Relaxed crystal structures

Co6H (R-3m), relaxed in r2SCAN:
{"group": "R-3m", "cell": {"a": 2.507, "c": 36.705}, "sites": [["Co", "6c", 0, 0, 0.3035], ["Co", "6c", 0, 0, 0.4172], ["Co", "6c", 0, 0, 0.1392], ["H", "3a", 0, 0, 0]]}

Co9H (C2/m), relaxed in r2SCAN:
{"group": "C2/m", "cell": {"a": 4.318, "b": 7.484, "c": 6.235, "beta": 103.37}, "sites": [["Co", "4i", 0.7178, 0, 0.1704], ["Co", "8j", 0.2271, 0.1698, 0.1703], ["Co", "2d", 0, 0.5, 0.5], ["Co", "4h", 0, 0.1668, 0.5], ["H", "2a", 0, 0, 0]]}

Ca4Co3H12 (Im-3m), relaxed in r2SCAN:
{"group": "Im-3m", "cell": {"a": 7.018}, "sites": [["Ca", "8c", 0.25, 0.25, 0.25], ["Co", "6b", 0, 0.5, 0.5], ["H", "12d", 0.25, 0, 0.5], ["H", "12e", 0.2712, 0, 0]]}
